Relaxed structures from a DFT study of the (121) twin boundary in C54 TiSi2

They can include metastable forms and reference structures, such as a clean host or a free molecule. Learned potentials proposed many of the starting structures, and made any amorphous part.

One form of the boundary (144 Si and 72 Ti atoms), relaxed in r2SCAN:
216
Lattice="9.77 0 0 -4.675 11.713 0 0 0 26.798" pbc="T T T"
Si 2.313 2.685 0.465
Si 7.202 2.695 0.471
Si -3.636 11.494 0.49
Si 1.263 11.472 0.476
Si 3.487 0.188 0.909
Si 8.364 0.204 0.921
Si -2.46 9.005 0.913
Si 2.425 8.992 0.908
Ti -1.285 6.565 1.409
Ti 3.601 6.571 1.424
Ti -0.02 9.486 1.431
Ti 4.865 9.502 1.431
Si -0.104 4.137 1.94
Si 4.79 4.139 1.922
Si 1.15 7.075 1.92
Si 6.052 7.084 1.914
Si 2.34 4.564 2.345
Si 5.946 1.617 2.366
Si 1.049 1.66 2.365
Si 7.228 4.597 2.378
Ti 3.523 2.163 2.872
Ti 8.372 2.17 2.938
Ti 2.417 10.945 2.904
Ti -2.46 10.952 2.912
Si -1.323 8.525 3.393
Si 3.564 8.535 3.373
Si -0.017 11.424 3.428
Si 4.859 11.471 3.407
Si -0.15 5.993 3.802
Si 4.776 6.035 3.784
Si 1.105 8.919 3.823
Si 6 8.952 3.819
Ti 5.98 3.557 4.295
Ti 2.323 6.522 4.28
Ti 1.134 3.653 4.41
Ti -2.571 6.562 4.441
Si 2.247 1.179 4.822
Si 3.584 4.133 4.782
Si 7.15 1.133 4.916
Si -1.342 4.128 4.978
Si 4.706 1.621 5.277
Si -0.223 1.667 5.332
Si 3.562 10.356 5.338
Si -1.307 10.362 5.418
Ti 4.661 7.854 5.749
Ti -3.71 10.967 5.713
Ti -0.311 7.868 5.791
Ti 1.128 10.815 5.828
Si 5.778 5.395 6.09
Si 0.929 5.621 6.17
Si 2.212 8.35 6.191
Si -2.804 8.624 6.438
Si 2.454 2.976 6.641
Si -1.576 5.753 6.877
Si 6.075 1.185 7.29
Ti 3.613 0.609 7.373
Ti 8.511 0.579 7.448
Si 1.188 1.173 7.429
Ti 4.811 3.5 7.438
Ti 0.034 3.569 7.376
Si 4.767 9.76 7.397
Si 4.052 6.163 7.603
Si 0.453 9.162 7.746
Si 7.368 3.093 7.889
Si 2.314 4.707 8.288
Ti 0.255 6.411 8.543
Si 6.169 5.486 8.563
Si -1.818 8.294 8.578
Si 2.515 8.402 8.722
Ti 5.206 7.93 9.005
Ti -3.333 10.833 8.959
Ti 1.538 10.939 9.001
Si 4.877 1.644 9.465
Si 0.035 1.686 9.487
Si -0.9 10.497 9.478
Si 3.949 10.407 9.557
Si -1.067 4.24 9.738
Si 2.483 1.226 9.888
Si 7.384 1.263 9.872
Si 3.854 4.072 10.048
Ti 6.285 3.629 10.379
Ti 1.35 3.662 10.444
Ti 2.658 6.533 10.432
Ti -2.227 6.551 10.441
Si 1.488 8.972 10.945
Si 5.084 6.047 10.957
Si -3.368 8.972 10.969
Si 0.221 6.003 11.081
Si -0.965 8.546 11.435
Si 3.946 8.545 11.399
Si -4.541 11.499 11.4
Si 0.349 11.485 11.412
Ti 3.812 2.17 11.882
Ti 8.713 2.199 11.861
Ti -2.1 10.986 11.863
Ti 2.783 10.986 11.889
Si 1.376 1.695 12.423
Si 6.273 1.694 12.411
Si 2.653 4.605 12.424
Si 7.54 4.59 12.392
Si 0.206 4.174 12.84
Si 5.101 4.159 12.845
Si 1.506 7.13 12.847
Si 6.377 7.1 12.86
Ti -0.952 6.582 13.356
Ti 3.942 6.592 13.359
Ti 0.336 9.537 13.358
Ti 5.226 9.525 13.363
Si 3.832 0.241 13.875
Si 8.731 0.219 13.889
Si -2.107 9.018 13.87
Si 2.782 9.028 13.864
Si 2.67 2.721 14.307
Si 7.555 2.708 14.312
Si -3.269 11.509 14.32
Si 1.608 11.525 14.308
Ti 0.23 2.211 14.83
Ti 5.115 2.227 14.83
Ti 1.494 5.142 14.823
Ti 6.38 5.148 14.808
Si -0.957 4.629 15.313
Si 3.945 4.638 15.319
Si 0.305 7.574 15.321
Si 5.199 7.576 15.339
Si 2.755 7.149 15.744
Si -2.133 7.116 15.777
Si -0.851 10.096 15.765
Si 4.046 10.053 15.764
Ti 2.678 0.768 16.303
Ti 7.555 0.761 16.311
Ti -3.277 9.543 16.337
Ti 1.572 9.55 16.271
Si 0.236 0.242 16.806
Si 5.112 0.289 16.827
Si 1.53 3.178 16.772
Si 6.418 3.188 16.792
Si -0.905 2.761 17.218
Si 3.99 2.794 17.222
Si 0.319 5.678 17.183
Si 5.245 5.72 17.201
Ti 2.772 5.191 17.679
Ti -0.885 8.156 17.694
Ti 7.666 5.151 17.84
Ti 3.961 8.06 17.809
Si 1.511 7.58 18.181
Si 2.848 10.534 18.221
Si -2.055 10.58 18.315
Si 6.437 7.585 18.377
Si 1.533 1.357 18.737
Si 5.318 10.046 18.731
Si 0.389 10.092 18.676
Si 6.402 1.351 18.817
Ti 8.805 0.746 19.112
Ti 0.434 3.859 19.148
Ti 3.967 0.898 19.227
Ti 5.406 3.845 19.19
Si -0.683 6.318 19.489
Si 2.883 3.363 19.59
Si 4.165 6.092 19.569
Si 7.899 3.089 19.837
Si 2.641 8.737 20.04
Si 6.671 5.96 20.276
Si -0.98 10.528 20.689
Si 0.328 1.953 20.796
Ti 5.061 8.144 20.775
Ti 0.284 8.213 20.837
Si 3.907 10.54 20.828
Ti -3.416 11.134 20.847
Ti 1.482 11.104 20.772
Si 1.043 5.55 21.002
Si 4.642 2.551 21.145
Si -2.273 8.62 21.288
Si 2.781 7.006 21.687
Ti 4.84 5.302 21.942
Si 6.913 3.419 21.977
Si -1.074 6.227 21.962
Si 2.58 3.311 22.121
Ti 3.556 0.774 22.4
Ti 8.428 0.88 22.358
Ti -0.111 3.783 22.404
Si 5.995 1.216 22.877
Si 5.06 10.027 22.886
Si 0.218 10.069 22.864
Si 1.146 1.306 22.956
Si 6.162 7.473 23.137
Si -2.289 10.45 23.271
Si 2.612 10.487 23.287
Si 1.241 7.641 23.447
Ti 2.437 5.18 23.831
Ti 7.322 5.162 23.84
Ti -1.19 8.084 23.778
Ti 3.745 8.051 23.843
Si 3.607 2.741 24.344
Si 8.463 2.741 24.368
Si 0.011 5.666 24.356
Si 4.874 5.71 24.48
Si 4.746 0.228 24.811
Si 9.636 0.214 24.799
Si 1.149 3.168 24.798
Si 6.06 3.167 24.834
Ti 2.312 0.727 25.288
Ti 7.195 0.727 25.262
Ti -3.618 9.514 25.26
Ti 1.283 9.543 25.281
Si -2.445 7.123 25.791
Si 2.442 7.108 25.823
Si -1.178 10.019 25.81
Si 3.719 10.018 25.822
Si 3.589 4.583 26.246
Si 4.889 7.539 26.239
Si -0.006 7.554 26.244
Si -1.282 4.613 26.259
Ti -0.131 2.188 26.762
Ti 4.759 2.176 26.757
Ti 1.153 5.121 26.758
Ti 6.047 5.131 26.755

One form of the boundary (144 Si and 72 Ti atoms), relaxed in r2SCAN:
216
Lattice="9.77 0 0 -4.675 11.713 0 0 0 26.7982" pbc="T T T"
Ti 1.054 0.714 -0.002
Ti 2.318 3.645 0.005
Ti 7.203 3.629 0.005
Si 3.505 1.228 0.488
Si 8.373 1.219 0.495
Si -2.432 9.995 0.497
Si 2.444 9.993 0.515
Si -1.276 7.473 0.941
Si 3.597 7.516 0.94
Si 4.888 10.42 0.92
Si 0.006 10.453 0.952
Ti 6.071 8.019 1.446
Ti -0.13 5.088 1.479
Ti 4.763 5.095 1.487
Ti 1.15 8.026 1.512
Si 1.018 2.679 1.948
Si 5.9 2.669 1.968
Si 2.312 5.614 1.982
Si 7.206 5.567 2.002
Si 7.073 0.136 2.377
Si 2.229 0.178 2.358
Si 3.453 3.096 2.393
Si 8.329 3.063 2.398
Ti -0.224 0.665 2.855
Ti -1.242 9.414 2.87
Ti 4.652 0.706 3.016
Ti 3.682 9.51 2.984
Si 4.795 7.036 3.397
Si -3.639 9.99 3.357
Si -0.072 6.989 3.491
Si 1.206 9.984 3.553
Si 1.015 4.499 3.913
Si -2.516 7.478 3.851
Si 2.325 7.524 3.907
Si 5.916 4.506 3.992
Ti 2.114 1.997 4.323
Ti 3.513 5.11 4.288
Ti 6.912 2.012 4.365
Ti -1.419 4.959 4.403
Si -1.444 11.251 4.665
Si 3.477 11.477 4.744
Si -0.335 2.494 4.765
Si 4.42 2.767 5.011
Si 5.001 8.833 5.216
Si 0.971 11.61 5.452
Ti 6.16 6.465 5.947
Si -1.147 7.041 5.865
Si 2.221 3.904 5.971
Ti 1.289 6.435 6.022
Si 3.735 7.03 6.004
Ti -2.412 9.357 6.012
Ti 2.582 9.426 5.951
Si 1.505 0.306 6.177
Si 7.675 3.306 6.321
Si 0.145 8.949 6.464
Si 4.862 10.564 6.862
Ti 7.478 0.554 7.118
Si -1.054 11.343 7.138
Si 5.403 2.438 7.152
Si -0.034 2.545 7.298
Ti 3.889 4.977 7.534
Ti 2.657 2.073 7.58
Ti -1.01 5.082 7.576
Si -2.346 7.5 8.039
Si 1.401 4.55 8.131
Si 6.322 4.64 8.053
Si 2.582 7.542 8.061
Si 1.48 10.097 8.313
Si 0.161 7.12 8.446
Si 5.03 7.082 8.462
Si -3.369 9.929 8.622
Ti 0.11 0.676 9.007
Ti 4.995 0.694 9.016
Ti -0.938 9.485 8.953
Ti 3.897 9.518 9.019
Si 2.536 0.19 9.532
Si -1.06 3.115 9.52
Si 3.854 3.116 9.544
Si 7.443 0.146 9.656
Si 1.398 2.689 9.973
Si 6.256 2.69 10.009
Si -2.199 5.628 9.987
Si 2.681 5.642 9.974
Ti 5.122 5.129 10.438
Ti 1.49 8.055 10.435
Ti 0.235 5.129 10.463
Ti 6.359 8.027 10.457
Si -0.95 7.551 10.985
Si 3.923 7.551 10.998
Si 0.317 10.446 10.967
Si 5.2 10.461 10.999
Si 3.829 1.243 11.435
Si 8.728 1.273 11.422
Si -2.122 10.015 11.42
Si 2.753 10.03 11.415
Ti 1.394 0.736 11.934
Ti 6.27 0.726 11.931
Ti 2.678 3.668 11.938
Ti 7.558 3.68 11.933
Si 0.234 3.171 12.439
Si 5.115 3.162 12.444
Si 6.379 6.097 12.45
Si 1.507 6.075 12.463
Si -0.94 5.668 12.883
Si 3.953 5.653 12.895
Si 0.332 8.564 12.887
Si 5.217 8.578 12.882
Ti -2.108 8.084 13.404
Ti 2.777 8.068 13.404
Ti -0.843 11.004 13.382
Ti 4.041 10.999 13.398
Si 2.651 1.72 13.914
Si 7.527 1.718 13.896
Si -3.278 10.494 13.894
Si 1.59 10.485 13.888
Si 0.207 1.293 14.319
Si 1.498 4.197 14.339
Si 6.371 4.24 14.34
Si 5.089 1.26 14.351
Ti -0.976 3.694 14.845
Ti 3.945 3.687 14.911
Ti 0.332 6.618 14.886
Ti 5.225 6.625 14.878
Si 4.077 9.034 15.347
Si -2.111 6.146 15.401
Si 2.783 6.099 15.381
Si -0.805 9.044 15.367
Si 1.642 8.617 15.793
Si -3.234 8.65 15.797
Si 2.866 11.535 15.757
Si -1.978 11.577 15.776
Ti 6.337 2.299 16.269
Ti 5.319 11.048 16.254
Ti 1.413 2.203 16.384
Ti 0.443 11.007 16.415
Si 8.734 1.723 16.756
Si 0.3 4.677 16.796
Si 5.167 4.724 16.89
Si 3.889 1.729 16.952
Si 2.77 4.189 17.306
Si 7.611 4.235 17.251
Si 4.08 7.214 17.312
Si -0.821 7.207 17.392
Ti 1.582 6.603 17.687
Ti 2.981 9.716 17.723
Ti 6.514 6.754 17.802
Ti -1.817 9.701 17.764
Si 1.618 0.236 18.143
Si 6.539 0.462 18.064
Si 5.43 9.219 18.165
Si 0.675 8.946 18.41
Si 0.094 2.88 18.615
Si 4.124 0.103 18.851
Ti 2.513 2.287 19.35
Si 6.242 4.672 19.264
Ti -1.065 5.248 19.346
Ti 7.507 2.356 19.411
Si 1.36 4.683 19.403
Ti 3.806 5.278 19.421
Si 2.874 7.809 19.37
Si 3.59 11.407 19.576
Si -2.58 8.407 19.72
Si 4.95 2.764 19.863
Si 0.233 1.149 20.261
Si 6.149 0.37 20.537
Ti -2.383 11.159 20.517
Si -0.308 9.275 20.551
Si 5.129 9.168 20.697
Ti 1.206 6.736 20.933
Ti 6.105 6.631 20.975
Ti 2.438 9.64 20.979
Si 7.441 4.213 21.439
Si 2.513 4.171 21.461
Si -1.227 7.073 21.452
Si 3.694 7.163 21.53
Si 3.615 1.616 21.712
Si 4.934 4.593 21.845
Si 0.065 4.631 21.862
Si 8.464 1.784 22.021
Ti 1.198 2.195 22.418
Ti 6.033 2.228 22.352
Ti 0.1 11.019 22.415
Ti 4.985 11.037 22.407
Si 1.241 8.597 22.943
Si 6.155 8.598 22.919
Si 2.559 11.523 22.931
Si -2.348 11.567 23.055
Si 2.414 6.071 23.374
Si 7.294 6.085 23.386
Si -1.161 9.023 23.408
Si 3.697 9.024 23.372
Ti 3.605 3.658 23.834
Ti -0.027 6.584 23.837
Ti -1.264 3.686 23.856
Ti 4.86 6.584 23.862
Si -0.105 1.252 24.398
Si 4.778 1.267 24.366
Si 1.172 4.162 24.397
Si 6.045 4.162 24.385
Si 2.342 1.683 24.814
Si 7.217 1.698 24.819
Si -3.633 10.44 24.821
Si 1.266 10.47 24.834
Ti -2.463 8.033 25.332
Ti 2.417 8.045 25.337
Ti -1.175 10.987 25.33
Ti 3.701 10.977 25.333
Si -1.284 5.616 25.849
Si 4.861 8.542 25.838
Si -0.02 8.551 25.843
Si 3.588 5.638 25.863
Si -0.122 3.135 26.281
Si 4.763 3.149 26.286
Si 6.035 6.045 26.282
Si 1.142 6.06 26.294
Ti 5.938 0.709 26.781

One form of the boundary (72 Si and 36 Ti atoms), relaxed in r2SCAN:
108
Lattice="4.885 0 0 0.21 11.713 0 0 0 26.8126" pbc="T T T"
Ti 1.482 5.086 0
Si 2.68 2.679 0.512
Si 1.614 11.458 0.5
Si 3.839 0.176 0.927
Si 2.769 8.952 0.935
Ti 3.935 6.53 1.466
Ti 0.324 9.466 1.459
Si 0.221 4.111 1.983
Si 1.494 7.041 1.962
Si 1.396 1.629 2.387
Si 2.658 4.541 2.427
Ti 3.838 2.124 2.934
Ti 2.774 10.912 2.908
Si 3.939 8.475 3.419
Si 0.339 11.431 3.396
Si 0.207 5.986 3.839
Si 1.489 8.928 3.84
Ti 1.381 3.556 4.407
Ti 2.659 6.515 4.48
Si 2.509 1.141 4.869
Si 3.833 4.133 4.945
Si 0.054 1.552 5.316
Si 3.929 10.437 5.284
Ti 0.264 7.892 5.812
Ti 1.5 10.873 5.844
Si 1.194 5.487 6.249
Si 2.726 8.512 6.224
Si 2.567 2.911 6.697
Si 3.763 6.021 6.932
Ti 3.647 0.585 7.392
Ti 0.065 3.537 7.417
Si 4.838 9.754 7.43
Si 1.21 1.188 7.556
Si 2.281 4.677 8.32
Si 2.048 8.534 8.525
Ti 4.556 7.844 9.01
Ti 1.185 10.958 9.143
Si 4.691 1.722 9.521
Si 3.576 10.393 9.488
Si 2.278 1.247 9.951
Si 3.652 4.13 10.122
Ti 1.154 3.693 10.476
Ti 2.316 6.603 10.477
Si 4.782 6.083 10.947
Si 1.092 8.963 11.021
Si 3.552 8.566 11.449
Si 4.858 11.518 11.416
Ti 3.5 2.218 11.936
Ti 2.418 11.005 11.91
Si 1.059 1.705 12.455
Si 2.354 4.653 12.474
Si 4.795 4.209 12.884
Si 1.162 7.118 12.889
Ti 3.613 6.627 13.407
Ti 4.86 9.542 13.401
Si 3.481 0.255 13.906
Si 2.415 9.034 13.918
Si 2.326 2.761 14.342
Si 1.256 11.537 14.333
Ti 4.771 2.247 14.865
Ti 1.16 5.183 14.873
Si 3.601 4.672 15.369
Si 4.874 7.602 15.389
Si 2.437 7.172 15.833
Si 3.699 10.084 15.794
Ti 2.321 0.801 16.315
Ti 1.257 9.589 16.34
Si 4.756 0.282 16.803
Si 1.156 3.238 16.825
Si 3.606 2.785 17.246
Si 4.888 5.727 17.245
Ti 3.714 8.157 17.813
Ti 2.436 5.198 17.886
Si 2.586 10.572 18.276
Si 1.262 7.58 18.351
Si 1.166 1.276 18.691
Si 5.041 10.161 18.723
Ti 4.831 3.821 19.218
Ti 3.595 0.84 19.251
Si 2.369 3.201 19.63
Si 3.901 6.226 19.655
Si 2.528 8.802 20.103
Si 1.332 5.692 20.338
Si 0.257 1.959 20.836
Ti 5.03 8.176 20.823
Ti 1.448 11.128 20.798
Si 3.885 10.525 20.962
Si 2.814 7.036 21.726
Si 3.047 3.179 21.931
Ti 0.539 3.869 22.416
Ti 3.91 0.755 22.55
Si 1.519 1.32 22.895
Si 0.404 9.991 22.927
Si 2.817 10.466 23.357
Si 1.443 7.583 23.528
Ti 2.779 5.11 23.883
Ti 3.941 8.02 23.883
Si 4.003 2.75 24.427
Si 0.313 5.63 24.353
Si 0.237 0.195 24.823
Si 1.543 3.147 24.855
Ti 2.677 0.708 25.317
Ti 1.595 9.495 25.343
Si 2.741 7.06 25.88
Si 4.036 10.008 25.862
Si 3.933 4.595 26.295
Si 0.3 7.504 26.29
Ti 0.235 2.171 26.808

One form of the boundary (72 Si and 36 Ti atoms), relaxed in r2SCAN:
108
Lattice="4.885 0 0 0.21 11.713 0 0 0 26.782" pbc="T T T"
Si 3.257 7.61 0.04
Ti 0.803 8.106 0.518
Ti 4.427 5.174 0.557
Si 0.694 2.747 1.035
Si 1.985 5.673 1.066
Si 1.862 0.261 1.439
Si 3.135 3.167 1.451
Ti 4.303 0.758 1.962
Ti 3.251 9.553 1.974
Si 4.409 7.137 2.515
Si 0.805 10.049 2.463
Si 0.703 4.645 2.943
Si 1.967 7.571 2.944
Ti 1.874 2.2 3.432
Ti 3.14 5.145 3.486
Si 4.322 2.731 3.941
Si 3.244 11.493 3.944
Si 0.592 0.212 4.364
Si 4.428 9.034 4.399
Ti 1.975 9.512 4.921
Ti 0.713 6.601 4.964
Si 1.779 4.166 5.398
Si 3.152 7.196 5.46
Si 3.026 1.609 5.684
Si 4.284 4.602 5.814
Ti 0.573 2.1 6.355
Ti 4.446 10.995 6.383
Si 2.025 11.339 6.742
Si 0.765 8.661 7.036
Si 1.836 6.016 7.38
Si 3.176 8.964 7.394
Ti 4.323 6.62 7.704
Si 4.223 3.682 8.069
Ti 3.017 1.362 8.181
Si 1.734 3.494 8.221
Si 0.562 0.56 8.579
Ti 1.87 7.888 9.431
Si 3.019 5.558 9.468
Ti 0.579 5.106 9.701
Si 0.682 10.206 9.911
Si 4.332 7.585 10.096
Si 3.108 9.942 10.381
Si 4.14 1.181 10.554
Ti 2.993 3.527 10.891
Ti 1.725 0.595 10.962
Si 0.564 3.055 11.472
Si 1.807 6.034 11.642
Si 4.228 5.576 11.973
Si 0.721 8.5 11.967
Ti 3.154 8.003 12.443
Ti 4.399 10.925 12.358
Si 3.008 1.626 12.941
Si 1.968 10.415 12.93
Si 0.575 1.185 13.382
Si 1.838 4.103 13.431
Ti 4.292 3.607 13.909
Ti 0.668 6.539 13.948
Si 4.401 8.966 14.426
Si 3.11 6.04 14.457
Si 1.96 8.546 14.842
Si 3.233 11.452 14.83
Ti 1.844 2.16 15.365
Ti 0.792 10.955 15.353
Si 4.29 1.664 15.854
Si 0.686 4.576 15.906
Si 3.128 4.142 16.335
Si 4.392 7.068 16.334
Ti 3.221 9.513 16.823
Ti 1.955 6.568 16.877
Si 1.851 0.22 17.335
Si 0.773 8.982 17.332
Si 0.667 2.679 17.79
Si 4.503 11.501 17.755
Ti 3.12 2.201 18.312
Ti 4.382 5.112 18.355
Si 3.316 7.547 18.789
Si 1.943 4.517 18.851
Si 2.069 10.104 19.075
Si 0.81 7.111 19.205
Ti 4.522 9.613 19.746
Ti 0.649 0.718 19.774
Si 3.07 0.374 20.134
Si 4.33 3.052 20.427
Si 1.919 2.749 20.785
Si 3.259 5.697 20.771
Ti 0.772 5.093 21.095
Si 0.872 8.031 21.46
Si 3.361 8.219 21.612
Ti 2.078 10.351 21.572
Si 4.533 11.153 21.97
Ti 3.225 3.825 22.822
Si 2.076 6.155 22.859
Ti 4.516 6.607 23.092
Si 4.413 1.507 23.302
Si 0.763 4.128 23.487
Si 1.987 1.771 23.772
Si 0.955 10.532 23.945
Ti 2.102 8.186 24.282
Ti 3.369 11.118 24.353
Si 4.531 8.658 24.863
Si 3.288 5.679 25.033
Si 4.374 3.213 25.358
Si 0.867 6.137 25.364
Ti 0.696 0.788 25.749
Ti 1.941 3.71 25.834
Si 3.127 1.298 26.321
Si 2.087 10.087 26.332
Si 4.52 10.528 26.773

One form of the boundary (72 Si and 36 Ti atoms), relaxed in r2SCAN:
108
Lattice="4.885 0 0 0.21 11.713 0 0 0 26.7396" pbc="T T T"
Ti 0.317 2.18 0.006
Ti 1.584 5.094 0.035
Si 2.762 2.682 0.53
Si 1.687 11.459 0.505
Si 3.917 0.186 0.939
Si 2.847 8.952 0.949
Ti 4.01 6.53 1.479
Ti 0.404 9.476 1.467
Si 0.301 4.114 2.009
Si 1.566 7.04 1.989
Si 1.472 1.641 2.409
Si 2.741 4.542 2.452
Ti 2.854 10.926 2.92
Ti 3.912 2.123 2.952
Si 4.04 8.474 3.426
Si 0.422 11.442 3.404
Si 1.591 8.93 3.846
Si 0.295 5.973 3.886
Ti 1.458 3.578 4.437
Ti 2.751 6.512 4.45
Si 2.576 1.198 4.948
Si 3.905 4.099 4.984
Si 0.116 1.572 5.328
Si 4.002 10.444 5.259
Ti 0.398 7.883 5.809
Ti 1.576 10.86 5.856
Si 2.857 8.453 6.243
Si 1.427 5.464 6.35
Si 2.609 3.095 6.945
Si 3.9 5.988 6.998
Ti 3.708 0.565 7.376
Ti 0.111 3.487 7.391
Si 4.828 9.754 7.391
Si 1.28 1.2 7.533
Si 1.988 8.488 8.459
Si 0.685 5.542 8.722
Ti 4.489 7.869 8.996
Ti 1.156 10.952 9.125
Si 4.669 1.718 9.474
Si 3.547 10.381 9.464
Si 3.477 4.159 9.814
Si 2.243 1.239 9.921
Ti 1.046 3.679 10.464
Ti 2.187 6.587 10.469
Si 4.621 6.046 11.012
Si 1.012 8.961 10.993
Si 3.469 8.558 11.418
Si 4.796 11.502 11.398
Ti 3.445 2.239 11.882
Ti 2.349 11.004 11.883
Si 0.996 1.706 12.419
Si 2.278 4.636 12.438
Si 4.717 4.204 12.874
Si 1.065 7.124 12.878
Ti 3.511 6.619 13.405
Ti 4.778 9.533 13.376
Si 3.408 0.254 13.874
Si 2.333 9.031 13.9
Si 2.248 2.761 14.319
Si 1.178 11.527 14.308
Ti 4.691 2.237 14.836
Ti 1.085 5.183 14.848
Si 3.529 4.673 15.359
Si 4.794 7.599 15.379
Si 2.354 7.171 15.822
Si 3.623 10.072 15.779
Ti 2.241 0.787 16.29
Ti 1.183 9.59 16.321
Si 4.673 0.271 16.774
Si 1.055 3.239 16.795
Si 3.504 2.783 17.216
Si 4.8 5.74 17.256
Ti 2.344 5.201 17.82
Ti 3.637 8.135 17.806
Si 2.519 10.515 18.317
Si 1.19 7.614 18.353
Si 1.093 1.269 18.629
Si 4.979 10.141 18.698
Ti 3.519 0.853 19.226
Ti 4.697 3.83 19.179
Si 2.238 3.26 19.613
Si 3.668 6.249 19.719
Si 2.486 8.618 20.314
Si 1.195 5.725 20.367
Ti 1.387 11.148 20.746
Si 0.267 1.959 20.761
Ti 4.984 8.226 20.761
Si 3.815 10.513 20.903
Si 3.107 3.225 21.829
Si 4.41 6.171 22.091
Ti 0.606 3.844 22.366
Ti 3.939 0.761 22.495
Si 1.548 1.332 22.834
Si 0.426 9.995 22.844
Si 1.618 7.554 23.183
Si 2.852 10.474 23.291
Ti 2.908 5.126 23.839
Ti 4.049 8.034 23.834
Si 4.083 2.752 24.363
Si 0.474 5.667 24.381
Si 0.299 0.211 24.768
Si 1.626 3.155 24.788
Ti 2.746 0.709 25.253
Ti 1.65 9.474 25.252
Si 2.817 7.077 25.808
Si 4.099 10.007 25.789
Si 4.03 4.589 26.247
Si 0.378 7.509 26.243
